Relaxed structures from a DFT study of F on O's site in Y2O3 (Ia-3)

They can include metastable forms and reference structures, such as a clean host or a free molecule. Learned potentials proposed many of the starting structures, and made any amorphous part.

A periodic cell (FO95Y64, charge +1), relaxed in HSE06:
160
Lattice="0 -10.5872 -10.5872 10.5872 0 10.5872 -10.5872 -10.5872 0" pbc="T T T"
O -1.603 -11.856 -9.428
O -4.137 -14.278 -9.317
O -6.563 -17.043 -8.982
Y -7.939 -18.525 -7.948
Y -4.95 -15.878 -7.939
Y -2.653 -13.236 -7.938
Y -0.351 -10.59 -7.938
O -6.566 -14.722 -6.896
O -4.024 -11.747 -6.897
O 1.272 -9.43 -6.891
O -6.452 -19.647 -6.558
O -4.145 -17.498 -6.567
O -1.159 -12.195 -6.565
O -8.974 -17.157 -6.456
O -3.691 -14.615 -6.452
O -1.603 -9.319 -6.454
Y -0.013 -7.928 -5.652
Y -5.296 -13.234 -5.638
Y -2.652 -16.228 -5.289
Y -7.941 -15.532 -5.291
Y -2.649 -10.936 -5.293
Y 2.59 -10.155 -5.231
Y -0.001 -13.234 -4.955
Y -5.288 -18.53 -4.944
O 1.637 -11.847 -4.17
O -3.696 -19.909 -4.13
O -6.899 -17.155 -4.136
O -1.601 -14.61 -4.141
O -3.688 -9.319 -4.134
O -1.163 -17.485 -4.023
O -6.455 -14.275 -4.018
O -4.133 -12.192 -4.021
O 1.161 -8.97 -4.022
O -1.153 -6.902 -4.025
O -4.029 -17.043 -3.69
O -9.32 -14.72 -3.685
O 1.275 -14.717 -3.702
O -1.256 -11.75 -3.692
O 4.015 -9.421 -3.678
Y -2.646 -18.527 -2.643
Y -5.638 -15.876 -2.647
Y -0.344 -15.881 -2.65
Y -7.943 -13.233 -2.642
Y -2.644 -13.235 -2.649
Y 2.652 -13.235 -2.644
Y -4.948 -10.588 -2.646
Y 0.343 -10.591 -2.637
Y 5.642 -10.587 -2.635
Y -2.647 -7.942 -2.649
Y 2.653 -7.924 -2.625
Y -0.347 -5.293 -2.646
O -1.27 -20.014 -1.603
O 1.27 -17.037 -1.605
O -4.026 -14.717 -1.602
O -6.563 -11.745 -1.583
O 4.023 -11.746 -1.607
O -1.264 -9.433 -1.61
O 1.271 -6.451 -1.602
O -1.158 -14.277 -1.271
O -9.431 -12.187 -1.261
O 1.158 -12.193 -1.282
O -4.128 -8.983 -1.271
O 6.449 -8.981 -1.267
O 4.136 -6.895 -1.264
O -1.159 -3.689 -1.269
O -1.605 -17.149 -1.16
O 3.687 -14.61 -1.166
O -3.687 -11.858 -1.156
O 6.898 -11.855 -1.157
O 1.603 -9.316 -1.16
O -1.605 -6.565 -1.16
O -6.898 -14.609 -1.145
Y -0.001 -18.527 -0.347
Y -5.287 -13.235 -0.344
Y 5.293 -13.234 -0.345
Y -0.002 -7.939 -0.346
Y 2.644 -16.225 -0.002
Y -2.644 -15.535 -0.004
Y -7.944 -10.928 -0.002
Y 2.648 -10.933 0.002
Y -2.634 -10.241 -0.015
Y 7.94 -10.237 0.002
Y 2.651 -5.653 -0.007
Y -2.65 -4.949 -0.001
Y 0.002 -13.235 0.344
Y -5.288 -7.92 0.327
Y -0.023 -2.641 0.337
Y 5.296 -7.944 0.352
O 1.599 -4.032 1.143
O 1.603 -14.612 1.157
O -1.611 -11.858 1.159
O -6.88 -9.312 1.151
O 3.686 -9.314 1.159
O -3.688 -6.564 1.157
O 6.897 -6.561 1.161
O 1.166 -17.493 1.273
O -4.136 -14.276 1.276
O -6.447 -12.186 1.319
O 4.132 -12.191 1.269
O -1.159 -8.983 1.268
O 9.431 -8.984 1.272
O 1.155 -6.896 1.271
O -1.272 -14.718 1.607
O 1.266 -11.746 1.601
O -4.016 -9.429 1.596
O 6.563 -9.427 1.606
O 4.02 -6.443 1.615
O -1.27 -4.136 1.602
O 1.281 -1.175 1.621
Y 0.351 -15.879 2.645
Y -2.639 -13.233 2.633
Y 2.646 -13.233 2.648
Y -0.347 -10.586 2.647
Y 4.946 -10.589 2.649
Y -5.585 -10.538 2.585
Y -2.638 -7.93 2.646
Y 7.939 -7.945 2.645
Y 0.328 -5.312 2.647
Y 5.645 -5.305 2.638
Y 2.61 -2.731 2.555
Y 2.643 -7.945 2.651
O -4.086 -11.767 3.708
O 1.265 -9.428 3.692
O -1.276 -6.454 3.69
O 9.322 -6.455 3.687
O 4.039 -4.083 3.688
O 1.154 -14.277 4.025
O -1.179 -12.19 4.023
O 4.132 -8.982 4.025
O 6.454 -6.896 4.024
O 1.172 -3.683 4.002
O 3.687 -11.858 4.136
O -1.614 -9.318 4.134
O 1.599 -6.558 4.136
O 6.917 -4.035 4.146
F 3.652 -1.29 4.176
Y -0.002 -7.944 4.953
Y 5.385 -2.727 4.977
Y -2.649 -10.931 5.299
Y 2.646 -10.243 5.296
Y 7.953 -5.657 5.301
Y 2.647 -4.945 5.291
Y -0.003 -13.234 5.64
Y 5.293 -7.943 5.64
O 3.689 -6.558 6.448
O 1.602 -11.858 6.457
O 8.978 -4.025 6.455
O 1.157 -8.981 6.566
O 4.145 -3.685 6.554
O 6.455 -1.615 6.568
O -1.274 -11.74 6.896
O 4.023 -9.429 6.902
O 6.566 -6.453 6.899
Y 0.345 -10.585 7.941
Y 2.645 -7.939 7.937
Y 4.949 -5.297 7.943
Y 7.948 -2.645 7.951
O 6.563 -4.134 8.981
O 4.136 -6.894 9.314
O 1.608 -9.317 9.433

A periodic cell (FO95Y64, charge -1), relaxed in HSE06:
160
Lattice="0 -10.5872 -10.5872 10.5872 0 10.5872 -10.5872 -10.5872 0" pbc="T T T"
O -1.603 -11.857 -9.43
O -4.136 -14.277 -9.318
O -6.572 -17.053 -8.981
Y -4.952 -15.894 -7.953
Y -7.942 -18.523 -7.922
Y -2.648 -13.236 -7.937
Y -0.339 -10.593 -7.942
O -6.564 -14.724 -6.907
O -4.024 -11.742 -6.896
O 1.26 -9.431 -6.881
O -4.137 -17.488 -6.565
O -1.161 -12.192 -6.56
O -6.457 -19.567 -6.529
O -3.691 -14.609 -6.451
O -8.998 -17.145 -6.437
O -1.617 -9.317 -6.442
Y -5.298 -13.213 -5.621
Y -0.003 -7.942 -5.638
Y -2.647 -16.226 -5.298
Y -7.94 -15.536 -5.299
Y -2.666 -10.933 -5.272
Y 2.646 -10.239 -5.289
Y -5.293 -18.528 -4.943
Y 0 -13.235 -4.947
O -3.693 -19.907 -4.135
O -6.9 -17.157 -4.137
O -1.597 -14.616 -4.133
O 1.607 -11.86 -4.138
O -3.724 -9.314 -4.113
O -1.157 -17.49 -4.022
O -6.448 -14.299 -4.037
O -4.111 -12.207 -4.007
O 1.16 -8.982 -4.021
O -1.142 -6.882 -4.033
O -4.022 -17.039 -3.694
O -9.322 -14.735 -3.706
O 1.274 -14.726 -3.688
O -1.263 -11.744 -3.684
O 4.023 -9.431 -3.68
Y -7.928 -13.234 -2.668
Y -2.628 -7.94 -2.653
Y -2.653 -18.528 -2.647
Y -5.642 -15.888 -2.65
Y -0.337 -15.89 -2.646
Y -2.648 -13.228 -2.642
Y 2.649 -13.231 -2.647
Y -4.988 -10.568 -2.579
Y 0.358 -10.588 -2.646
Y 5.64 -10.587 -2.646
Y 2.649 -7.942 -2.647
Y -0.341 -5.287 -2.647
O -1.311 -20.02 -1.613
O 1.282 -17.054 -1.595
O -4.016 -14.736 -1.605
O -6.523 -11.906 -1.62
O 4.024 -11.737 -1.609
O -1.226 -9.424 -1.611
O 1.274 -6.454 -1.608
O -1.147 -14.283 -1.266
O -9.405 -12.187 -1.285
O 1.161 -12.192 -1.268
F -6.513 -9.368 -1.312
O 6.441 -8.981 -1.268
O 4.137 -6.913 -1.272
O -1.154 -3.679 -1.271
O -1.615 -17.146 -1.167
O -6.901 -14.654 -1.169
O 3.68 -14.571 -1.154
O 6.896 -11.855 -1.158
O 1.62 -9.316 -1.156
O -3.985 -8.943 -1.249
O -1.586 -6.554 -1.161
O -3.681 -11.859 -1.142
Y -0.025 -18.522 -0.33
Y -5.295 -13.265 -0.35
Y 5.294 -13.23 -0.346
Y 0.007 -7.938 -0.35
Y -7.87 -10.885 -0.067
Y 2.649 -16.207 0.006
Y -2.641 -15.536 0
Y 2.65 -10.933 0.002
Y -2.626 -10.23 -0.006
Y 7.934 -10.243 0.001
Y 2.647 -5.645 -0.003
Y -2.649 -4.955 0.003
Y 0 -13.231 0.349
Y -5.348 -8.006 0.285
Y 5.291 -7.943 0.349
Y 0.02 -2.629 0.338
O -3.701 -6.574 1.146
O 1.597 -14.602 1.161
O -1.596 -11.861 1.166
O 3.686 -9.316 1.159
O 6.903 -6.57 1.154
O 1.609 -4.021 1.156
O 1.15 -17.477 1.28
O -4.125 -14.292 1.278
O -6.437 -12.19 1.264
O 4.138 -12.188 1.264
O -6.94 -9.332 1.279
O -1.156 -8.978 1.27
O 9.416 -8.987 1.279
O 1.156 -6.891 1.269
O -1.27 -14.722 1.608
O 1.271 -11.74 1.606
O -4.035 -9.442 1.598
O 6.558 -9.43 1.607
O 4.026 -6.449 1.602
O -1.267 -4.131 1.604
O 1.282 -1.147 1.592
Y 0.343 -15.88 2.649
Y -2.65 -13.231 2.644
Y 2.65 -13.239 2.641
Y -0.351 -10.584 2.648
Y -2.663 -7.94 2.632
Y 2.642 -7.938 2.648
Y 7.94 -7.948 2.648
Y 0.346 -5.288 2.647
Y 5.642 -5.293 2.643
Y 2.647 -2.633 2.632
Y -5.651 -10.583 2.66
Y 4.943 -10.585 2.652
O -4.024 -11.753 3.697
O 1.25 -9.4 3.664
O -1.27 -6.454 3.688
O 9.314 -6.455 3.682
O 4.023 -4.142 3.689
O 1.157 -14.274 4.018
O -1.165 -12.194 4.023
O 4.124 -8.972 4.012
O 6.456 -6.897 4.011
O 1.165 -3.688 4.026
O 3.679 -11.867 4.104
O -1.609 -9.317 4.139
O 1.604 -6.558 4.136
O 6.899 -4.025 4.136
O 3.685 -1.273 4.14
Y 5.29 -2.651 4.944
Y 0.011 -7.943 4.956
Y -2.651 -10.935 5.294
Y 2.61 -10.296 5.257
Y 7.946 -5.637 5.292
Y 2.649 -4.963 5.302
Y -0.009 -13.241 5.634
Y 5.299 -7.93 5.609
O 1.571 -11.87 6.428
O 3.696 -6.609 6.474
O 8.973 -4.023 6.455
O 1.201 -8.992 6.576
O 4.129 -3.692 6.557
O 6.444 -1.609 6.566
O -1.284 -11.748 6.897
O 6.574 -6.443 6.884
Y 0.336 -10.582 7.94
Y 4.956 -5.284 7.937
Y 7.941 -2.646 7.944
Y 2.698 -8 8.055
O 6.568 -4.128 8.985
O 4.152 -6.764 9.342
O 1.468 -9.328 9.464

A periodic cell (FO95Y64, charge +1), relaxed in DD-r2SCAN (26.7% exact exchange):
160
Lattice="0 -10.5661 -10.5661 10.5661 0 10.5661 -10.5661 -10.5661 0" pbc="T T T"
O -1.6 -11.832 -9.41
O -4.128 -14.249 -9.299
O -6.549 -17.01 -8.964
Y -7.922 -18.488 -7.932
Y -4.942 -15.847 -7.923
Y -2.648 -13.209 -7.923
Y -0.348 -10.569 -7.922
O -6.553 -14.693 -6.883
O -4.016 -11.723 -6.884
O 1.272 -9.413 -6.878
O -4.136 -17.463 -6.555
O -1.157 -12.171 -6.552
O -6.438 -19.609 -6.544
O -8.955 -17.124 -6.443
O -3.684 -14.586 -6.439
O -1.599 -9.3 -6.44
Y -5.285 -13.207 -5.625
Y -0.011 -7.913 -5.638
Y -2.647 -16.194 -5.279
Y -7.925 -15.503 -5.281
Y -2.643 -10.912 -5.283
Y 2.589 -10.14 -5.224
Y -5.278 -18.493 -4.936
Y -0.001 -13.209 -4.947
O 1.637 -11.827 -4.165
O -3.688 -19.869 -4.122
O -6.885 -17.122 -4.128
O -1.599 -14.582 -4.132
O -3.68 -9.3 -4.127
O -1.16 -17.451 -4.015
O -6.442 -14.246 -4.01
O -4.124 -12.168 -4.013
O 1.16 -8.954 -4.015
O -1.15 -6.889 -4.017
O -4.021 -17.01 -3.683
O -9.301 -14.69 -3.678
O 1.272 -14.689 -3.694
O -1.253 -11.727 -3.685
O 4.008 -9.404 -3.672
Y -2.641 -18.49 -2.638
Y -5.625 -15.844 -2.642
Y -0.342 -15.849 -2.644
Y -7.927 -13.207 -2.637
Y -2.639 -13.209 -2.644
Y 2.646 -13.21 -2.639
Y -4.94 -10.567 -2.641
Y 0.342 -10.57 -2.633
Y 5.629 -10.565 -2.629
Y -2.641 -7.926 -2.644
Y 2.648 -7.909 -2.621
Y -0.344 -5.282 -2.641
O -1.268 -19.974 -1.6
O 1.268 -17.003 -1.602
O -4.018 -14.688 -1.599
O -6.55 -11.721 -1.581
O 4.014 -11.723 -1.604
O -1.26 -9.414 -1.609
O 1.268 -6.439 -1.6
O -1.155 -14.248 -1.269
O -9.411 -12.163 -1.258
O 1.155 -12.169 -1.28
O -4.12 -8.965 -1.269
O 6.436 -8.963 -1.264
O 4.128 -6.881 -1.262
O -1.157 -3.681 -1.267
O -1.602 -17.115 -1.157
O 3.68 -14.581 -1.163
O -3.679 -11.834 -1.154
O 6.885 -11.831 -1.154
O 1.601 -9.298 -1.159
O -1.602 -6.552 -1.158
O -6.885 -14.579 -1.143
Y -0.001 -18.49 -0.344
Y -5.277 -13.208 -0.341
Y 5.282 -13.208 -0.342
Y -0.001 -7.924 -0.344
Y 2.64 -16.192 -0.002
Y -2.639 -15.506 -0.003
Y -7.928 -10.904 -0.002
Y 2.643 -10.909 0.002
Y -2.629 -10.223 -0.015
Y 7.924 -10.219 0.002
Y 2.645 -5.64 -0.007
Y -2.645 -4.94 -0.002
Y 0.002 -13.209 0.341
Y -5.277 -7.905 0.324
Y 5.285 -7.927 0.349
Y -0.022 -2.636 0.335
O -6.866 -9.294 1.149
O 1.596 -4.024 1.141
O 1.6 -14.583 1.154
O -1.608 -11.834 1.157
O 3.678 -9.295 1.156
O -3.68 -6.551 1.154
O 6.883 -6.548 1.159
O 1.165 -17.459 1.27
O -4.128 -14.247 1.273
O -6.434 -12.163 1.316
O 4.124 -12.167 1.266
O -1.156 -8.965 1.265
O 9.413 -8.965 1.27
O 1.152 -6.883 1.268
O -1.269 -14.689 1.605
O 1.263 -11.723 1.597
O -4.007 -9.41 1.592
O 6.55 -9.408 1.604
O 4.012 -6.429 1.612
O -1.268 -4.127 1.599
O 1.279 -1.171 1.618
Y 0.348 -15.848 2.639
Y -2.634 -13.207 2.629
Y 2.641 -13.206 2.643
Y -0.345 -10.565 2.642
Y 4.937 -10.567 2.644
Y -5.573 -10.52 2.581
Y -2.632 -7.915 2.639
Y 2.638 -7.929 2.645
Y 7.924 -7.928 2.64
Y 0.327 -5.3 2.641
Y 5.632 -5.293 2.634
Y 2.607 -2.723 2.553
O -4.077 -11.743 3.701
O 1.263 -9.409 3.684
O -1.273 -6.44 3.683
O 9.304 -6.442 3.679
O 4.031 -4.072 3.682
O 1.152 -14.248 4.016
O -1.176 -12.165 4.015
O 4.124 -8.963 4.017
O 6.441 -6.882 4.016
O 1.171 -3.674 3.995
O 3.679 -11.834 4.128
O -1.611 -9.299 4.125
O 1.597 -6.544 4.127
O 6.903 -4.026 4.137
F 3.65 -1.286 4.16
Y -0.002 -7.928 4.945
Y 5.371 -2.718 4.968
Y -2.644 -10.906 5.288
Y 2.641 -10.224 5.285
Y 7.937 -5.643 5.29
Y 2.642 -4.937 5.281
Y -0.003 -13.207 5.627
Y 5.283 -7.927 5.627
O 1.6 -11.834 6.444
O 3.682 -6.545 6.435
O 8.96 -4.017 6.442
O 4.136 -3.677 6.541
O 1.155 -8.962 6.553
O 6.441 -1.611 6.554
O -1.271 -11.717 6.883
O 4.015 -9.41 6.888
O 6.553 -6.44 6.885
Y 0.343 -10.563 7.925
Y 2.639 -7.923 7.921
Y 4.941 -5.286 7.927
Y 7.932 -2.64 7.935
O 6.55 -4.126 8.962
O 4.128 -6.881 9.295
O 1.605 -9.298 9.415

A periodic cell (FO95Y64, charge -1), relaxed in DD-r2SCAN (26.7% exact exchange):
160
Lattice="0 -10.5661 -10.5661 10.5661 0 10.5661 -10.5661 -10.5661 0" pbc="T T T"
O -1.601 -11.833 -9.411
O -4.128 -14.248 -9.299
O -6.56 -17.018 -8.963
Y -7.928 -18.485 -7.906
Y -4.945 -15.862 -7.938
Y -2.644 -13.208 -7.921
Y -0.337 -10.571 -7.927
O -6.551 -14.694 -6.893
O -4.017 -11.718 -6.882
O 1.256 -9.411 -6.867
O -4.129 -17.453 -6.551
O -6.445 -19.528 -6.515
O -1.159 -12.167 -6.546
O -8.981 -17.11 -6.424
O -3.684 -14.579 -6.438
O -1.614 -9.299 -6.43
Y -5.287 -13.186 -5.609
Y -0.004 -7.926 -5.625
Y -2.642 -16.191 -5.287
Y -7.924 -15.506 -5.288
Y -2.661 -10.908 -5.261
Y 2.64 -10.22 -5.278
Y -5.283 -18.49 -4.934
Y -0.001 -13.208 -4.939
O -3.686 -19.867 -4.126
O -6.887 -17.121 -4.129
O -1.596 -14.586 -4.124
O 1.603 -11.835 -4.129
O -3.713 -9.294 -4.105
O -1.157 -17.455 -4.014
O -6.437 -14.269 -4.029
O -4.106 -12.18 -3.998
O 1.157 -8.963 -4.013
O -1.14 -6.868 -4.025
O -4.015 -17.005 -3.686
O -9.305 -14.705 -3.698
O 1.27 -14.696 -3.68
O -1.261 -11.721 -3.676
O 4.014 -9.411 -3.672
Y -7.915 -13.208 -2.662
Y -2.648 -18.49 -2.642
Y -5.63 -15.855 -2.644
Y -0.335 -15.858 -2.641
Y -2.644 -13.201 -2.636
Y 2.643 -13.204 -2.642
Y 0.354 -10.566 -2.641
Y 5.626 -10.565 -2.64
Y -4.983 -10.542 -2.574
Y -2.623 -7.923 -2.648
Y 2.643 -7.925 -2.642
Y -0.34 -5.276 -2.641
O -1.308 -19.98 -1.61
O 1.278 -17.021 -1.592
O -4.009 -14.706 -1.602
O -6.511 -11.88 -1.618
O 4.015 -11.713 -1.606
O -1.225 -9.405 -1.608
O 1.271 -6.44 -1.605
O -1.145 -14.254 -1.264
O -9.388 -12.163 -1.282
O 1.158 -12.167 -1.265
F -6.499 -9.351 -1.297
O 6.428 -8.963 -1.265
O 4.128 -6.899 -1.269
O -1.152 -3.671 -1.268
O -1.612 -17.112 -1.165
O -6.889 -14.624 -1.167
O 3.671 -14.543 -1.152
O 6.882 -11.83 -1.155
O 1.616 -9.297 -1.154
O -3.98 -8.925 -1.248
O -1.584 -6.54 -1.158
O -3.675 -11.835 -1.138
Y -0.025 -18.485 -0.329
Y -5.285 -13.237 -0.347
Y 5.283 -13.203 -0.344
Y 0.006 -7.921 -0.347
Y -7.853 -10.86 -0.066
Y 2.643 -16.173 0.005
Y -2.637 -15.506 0
Y 2.644 -10.909 0.001
Y -2.622 -10.212 -0.006
Y 7.918 -10.224 0.001
Y 2.641 -5.631 -0.003
Y -2.645 -4.947 0.003
Y -0.001 -13.204 0.347
Y -5.34 -7.992 0.282
Y 5.28 -7.926 0.346
Y 0.019 -2.623 0.336
O -3.695 -6.562 1.143
O 1.593 -14.573 1.158
O -1.593 -11.836 1.164
O 3.677 -9.297 1.156
O 6.889 -6.556 1.152
O 1.605 -4.013 1.154
O 1.146 -17.442 1.277
O -4.118 -14.263 1.276
O -6.424 -12.165 1.262
O 4.129 -12.163 1.261
O -6.928 -9.314 1.279
O -1.154 -8.959 1.268
O 9.397 -8.969 1.276
O 1.153 -6.877 1.266
O -1.268 -14.691 1.605
O 1.268 -11.716 1.603
O -4.028 -9.424 1.595
O 6.544 -9.411 1.603
O 4.018 -6.436 1.599
O -1.266 -4.122 1.601
O 1.28 -1.143 1.588
Y 0.34 -15.848 2.644
Y -2.646 -13.203 2.639
Y 2.644 -13.212 2.635
Y -0.349 -10.562 2.643
Y 4.934 -10.563 2.647
Y -2.658 -7.924 2.626
Y 2.636 -7.921 2.642
Y 7.924 -7.931 2.643
Y 0.343 -5.277 2.641
Y 5.628 -5.282 2.638
Y 2.641 -2.627 2.627
Y -5.638 -10.561 2.655
O -4.017 -11.729 3.69
O 1.248 -9.381 3.658
O -1.268 -6.441 3.68
O 9.294 -6.442 3.675
O 4.015 -4.133 3.681
O 1.154 -14.244 4.01
O -1.163 -12.168 4.015
O 4.115 -8.952 4.002
O 6.443 -6.882 4.003
O 1.162 -3.679 4.018
O 3.671 -11.842 4.096
O -1.607 -9.297 4.131
O 1.6 -6.544 4.127
O 6.885 -4.016 4.127
O 3.676 -1.27 4.133
Y 0.011 -7.926 4.949
Y 5.279 -2.645 4.936
Y 2.607 -10.273 5.249
Y -2.646 -10.911 5.284
Y 7.929 -5.623 5.281
Y 2.643 -4.955 5.292
Y -0.01 -13.214 5.621
Y 5.288 -7.915 5.597
O 1.567 -11.846 6.415
O 8.954 -4.015 6.443
O 3.686 -6.593 6.462
O 4.119 -3.683 6.544
O 1.198 -8.972 6.563
O 6.43 -1.606 6.553
O -1.282 -11.724 6.883
O 6.559 -6.43 6.871
Y 0.332 -10.561 7.924
Y 4.947 -5.273 7.921
Y 7.924 -2.64 7.928
Y 2.696 -7.987 8.039
O 6.554 -4.119 8.967
O 4.143 -6.753 9.322
O 1.467 -9.309 9.445

A periodic cell (FO95Y64, charge +1), relaxed in r2SCAN:
160
Lattice="0 -10.6089 -10.6089 10.6089 0 10.6089 -10.6089 -10.6089 0" pbc="T T T"
O -1.607 -11.882 -9.45
O -4.147 -14.307 -9.335
O -6.578 -17.076 -9
Y -7.954 -18.563 -7.964
Y -4.963 -15.911 -7.955
Y -2.658 -13.263 -7.955
Y -0.349 -10.612 -7.954
O -6.581 -14.755 -6.911
O -4.031 -11.769 -6.912
O 1.278 -9.452 -6.906
O -6.462 -19.687 -6.573
O -4.155 -17.534 -6.583
O -1.159 -12.221 -6.581
O -8.991 -17.194 -6.467
O -3.698 -14.643 -6.463
O -1.606 -9.336 -6.465
Y -0.012 -7.945 -5.661
Y -5.307 -13.261 -5.647
Y -2.657 -16.258 -5.3
Y -7.957 -15.567 -5.302
Y -2.654 -10.956 -5.304
Y 2.598 -10.182 -5.244
Y -5.299 -18.568 -4.958
Y -0.001 -13.262 -4.968
O -1.605 -14.639 -4.151
O 1.643 -11.877 -4.183
O -3.703 -19.948 -4.141
O -6.913 -17.193 -4.147
O -3.695 -9.336 -4.145
O -1.163 -17.522 -4.03
O -6.465 -14.304 -4.024
O -4.143 -12.217 -4.028
O 1.163 -8.99 -4.03
O -1.153 -6.917 -4.031
O -4.035 -17.076 -3.697
O -9.337 -14.751 -3.693
O 1.28 -14.75 -3.709
O -1.26 -11.773 -3.699
O 4.023 -9.443 -3.686
Y -5.647 -15.908 -2.653
Y -0.342 -15.913 -2.655
Y -2.65 -13.262 -2.654
Y -4.961 -10.61 -2.652
Y -2.652 -7.958 -2.655
Y -0.345 -5.303 -2.652
Y -2.651 -18.565 -2.649
Y -7.959 -13.26 -2.648
Y 2.657 -13.263 -2.65
Y 0.343 -10.613 -2.644
Y 5.651 -10.608 -2.64
Y 2.659 -7.941 -2.631
O -1.275 -20.057 -1.607
O 1.275 -17.07 -1.608
O -4.032 -14.749 -1.605
O -6.578 -11.767 -1.587
O 4.029 -11.768 -1.611
O -1.267 -9.454 -1.615
O 1.275 -6.463 -1.607
O -1.158 -14.306 -1.276
O -9.452 -12.212 -1.265
O 1.158 -12.219 -1.287
O -4.138 -9.001 -1.276
O 6.46 -8.999 -1.271
O 4.147 -6.909 -1.269
O -1.159 -3.696 -1.274
O -1.609 -17.186 -1.16
O 3.694 -14.638 -1.166
O -3.694 -11.884 -1.157
O 6.913 -11.881 -1.157
O 1.607 -9.334 -1.161
O -1.608 -6.581 -1.16
O -6.913 -14.637 -1.146
Y -0.001 -18.565 -0.345
Y -5.298 -13.262 -0.341
Y 5.304 -13.262 -0.343
Y -0.001 -7.956 -0.344
Y 2.65 -16.256 -0.002
Y -2.65 -15.569 -0.003
Y 2.653 -10.953 0.002
Y -7.96 -10.947 -0.002
Y -2.639 -10.265 -0.015
Y 7.956 -10.261 0.002
Y 2.656 -5.662 -0.007
Y -2.655 -4.962 -0.002
Y 0.002 -13.263 0.342
Y 5.306 -7.96 0.35
Y -5.299 -7.937 0.325
Y -0.023 -2.646 0.335
O 1.602 -4.038 1.144
O 1.606 -14.64 1.157
O -1.614 -11.884 1.16
O -6.895 -9.329 1.151
O 3.693 -9.331 1.159
O -3.695 -6.579 1.157
O 6.911 -6.576 1.162
O 1.167 -17.53 1.277
O -4.146 -14.305 1.281
O -6.458 -12.212 1.322
O 4.143 -12.216 1.273
O -1.159 -9.001 1.272
O 9.453 -9.001 1.277
O 1.155 -6.911 1.275
O -1.276 -14.751 1.611
O 1.27 -11.768 1.604
O -4.022 -9.451 1.599
O 6.578 -9.448 1.61
O 4.026 -6.454 1.619
O -1.274 -4.146 1.605
O 1.285 -1.174 1.625
Y -2.644 -13.26 2.639
Y -5.595 -10.562 2.592
Y 5.654 -5.315 2.644
Y 2.617 -2.735 2.562
Y 0.349 -15.912 2.65
Y 2.652 -13.26 2.653
Y -0.345 -10.608 2.652
Y 4.958 -10.61 2.654
Y 2.649 -7.961 2.656
Y 7.956 -7.96 2.65
Y -2.643 -7.947 2.65
Y 0.327 -5.322 2.652
O -4.091 -11.789 3.716
O 1.27 -9.45 3.699
O -1.28 -6.465 3.698
O 9.339 -6.466 3.694
O 4.046 -4.092 3.696
O 1.155 -14.306 4.031
O -1.179 -12.215 4.029
O 4.142 -9 4.031
O 6.465 -6.91 4.03
O 1.173 -3.689 4.009
O 3.694 -11.884 4.146
O -1.618 -9.335 4.144
O 1.603 -6.573 4.146
O 6.931 -4.041 4.156
F 3.664 -1.293 4.18
Y -0.002 -7.96 4.966
Y 5.393 -2.729 4.988
Y -2.655 -10.95 5.309
Y 2.652 -10.266 5.307
Y 7.97 -5.666 5.312
Y 2.653 -4.958 5.302
Y -0.003 -13.26 5.649
Y 5.304 -7.96 5.649
O 1.606 -11.884 6.468
O 3.697 -6.573 6.459
O 8.997 -4.031 6.466
O 1.158 -8.999 6.581
O 4.155 -3.692 6.57
O 6.466 -1.618 6.583
O -1.278 -11.762 6.911
O 4.029 -9.45 6.916
O 6.581 -6.465 6.914
Y 0.344 -10.606 7.957
Y 2.65 -7.955 7.953
Y 4.962 -5.307 7.959
Y 7.964 -2.65 7.967
O 6.579 -4.144 8.999
O 4.147 -6.909 9.331
O 1.612 -9.334 9.454
